Relaxed surfaces of ErHf2Os3 (P4/mmm)

Miller indices refer to the conventional cell with roughly a = 3.3 Å, c = 9.8 Å. A slab's termination, or an adsorbate's site, needn't be the most stable one. Unless it was free, the lattice is the bulk crystal's, which may come from another functional.

A (001) slab (4 Er, 8 Hf and 12 Os atoms), relaxed in r2SCAN:
24
Lattice="4.6193 0 0 0 4.6193 0 0 0 35.1175" pbc="T T F"
Er 0 0 7.864
Os 2.31 0 9.483
Os 0 2.31 9.483
Hf 2.31 2.31 10.899
Hf 0 0 11.021
Os 2.31 0 12.623
Os 0 2.31 12.623
Hf 2.31 2.31 14.221
Hf 0 0 14.258
Os 2.31 0 15.777
Os 0 2.31 15.777
Er 2.31 2.31 17.547
Er 0 0 17.57
Os 2.31 0 19.34
Os 0 2.31 19.34
Hf 0 0 20.897
Hf 2.31 2.31 20.859
Os 2.31 0 22.494
Os 0 2.31 22.494
Hf 2.31 2.31 24.096
Hf 0 0 24.219
Os 2.31 0 25.634
Os 0 2.31 25.634
Er 2.31 2.31 27.253

A (001) slab (2 Er, 4 Hf and 6 Os atoms), relaxed in r2SCAN with the first 6 atoms held:
12
Lattice="3.2663 0 0 0 3.2663 0 0 0 33.3266" pbc="T T F"
Os 1.633 1.633 12.599
Hf 0 0 14.235
Os 1.633 1.633 15.768
Er 0 0 17.559
Os 1.633 1.633 19.35
Hf 0 0 20.882
Er 0 0 7.708
Os 1.633 1.633 9.36
Hf 0 0 10.986
Os 1.633 1.633 22.486
Hf 0 0 24.158
Os 1.633 1.633 25.51

A (110) slab (5 Er, 10 Hf and 15 Os atoms), relaxed in r2SCAN:
30
Lattice="4.6193 0 0 0 9.9188 0 0 0 24.5186" pbc="T T F"
Er 0 0 7.429
Os 2.31 1.868 7.726
Hf 0 3.361 7.725
Hf 0 6.557 7.725
Os 2.31 8.051 7.726
Os 2.31 4.959 7.831
Er 2.31 0 9.876
Os 0 1.759 9.937
Os 0 8.16 9.937
Hf 2.31 3.308 9.972
Os 0 4.959 9.99
Hf 2.31 6.611 9.972
Er 0 0 12.259
Os 2.31 1.757 12.259
Hf 0 3.306 12.259
Os 2.31 4.959 12.259
Hf 0 6.613 12.259
Os 2.31 8.161 12.259
Hf 2.31 3.308 14.546
Os 0 4.959 14.529
Hf 2.31 6.611 14.546
Er 2.31 0 14.643
Os 0 1.759 14.581
Os 0 8.16 14.581
Os 2.31 4.959 16.687
Os 2.31 1.868 16.793
Hf 0 3.361 16.793
Hf 0 6.557 16.793
Os 2.31 8.051 16.793
Er 0 0 17.089

A (103) slab (5 Er, 10 Hf and 15 Os atoms), relaxed in r2SCAN:
30
Lattice="3.2663 0 0 0 13.9428 0 0 0 24.7682" pbc="T T F"
Os 1.633 4.502 7.746
Er 0 7.104 7.659
Hf 0 2.352 7.773
Hf 0 11.733 7.806
Os 1.633 0.013 7.916
Os 1.633 9.547 7.913
Os 1.633 2.352 9.993
Er 0 4.776 10.027
Hf 0 0.091 10.08
Os 1.633 7.193 10.1
Hf 0 9.427 10.065
Os 1.633 11.721 10.114
Os 1.633 0.034 12.322
Er 0 2.465 12.384
Os 1.633 4.896 12.446
Hf 0 7.129 12.36
Os 1.633 9.436 12.384
Hf 0 11.743 12.408
Er 0 0.154 14.741
Hf 0 4.839 14.688
Os 1.633 7.152 14.655
Hf 0 9.445 14.703
Os 1.633 11.68 14.668
Os 1.633 2.577 14.775
Os 1.633 4.917 16.852
Os 1.633 9.326 16.855
Os 1.633 0.428 17.022
Hf 0 2.578 16.995
Hf 0 7.139 16.962
Er 0 11.768 17.109

A (116) slab (8 Er, 16 Hf and 24 Os atoms), relaxed in r2SCAN with the first 18 atoms held:
48
Lattice="4.6193 0 0 0 17.0418 0 0 0 25.9364" pbc="T T F"
Os 2.31 0.974 11.575
Er 2.31 3.895 11.687
Hf 2.31 9.586 11.701
Os 2.31 12.416 11.687
Hf 2.31 15.246 11.673
Os 2.31 6.815 11.799
Os 0 16.138 12.919
Er 0 2.017 13.031
Hf 0 7.707 13.045
Os 0 10.538 13.031
Hf 0 13.368 13.017
Os 0 4.937 13.143
Os 2.31 14.26 14.264
Er 2.31 0.139 14.376
Hf 2.31 5.829 14.39
Os 2.31 8.659 14.376
Hf 2.31 11.49 14.361
Os 2.31 3.059 14.488
Er 0 9.774 7.639
Hf 0 3.667 7.818
Hf 0 15.211 7.796
Os 0 0.964 7.923
Os 0 12.566 7.95
Os 2.31 4.542 8.933
Hf 2.31 1.847 8.975
Er 2.31 7.626 8.976
Hf 2.31 13.309 8.99
Os 2.31 16.065 9.016
Os 2.31 10.531 9.093
Os 0 2.843 10.291
Er 0 5.776 10.291
Hf 0 0.069 10.362
Os 0 8.708 10.369
Hf 0 11.476 10.37
Os 0 14.297 10.37
Os 0 6.867 15.738
Hf 0 9.535 15.675
Os 0 12.385 15.708
Hf 0 4.011 15.763
Er 0 15.347 15.771
Os 0 1.254 15.852
Os 2.31 4.949 16.837
Os 2.31 16.506 16.916
Hf 2.31 2.151 16.983
Hf 2.31 7.781 16.954
Os 2.31 10.558 17.003
Er 2.31 13.38 17.254
Os 0 11.171 17.787
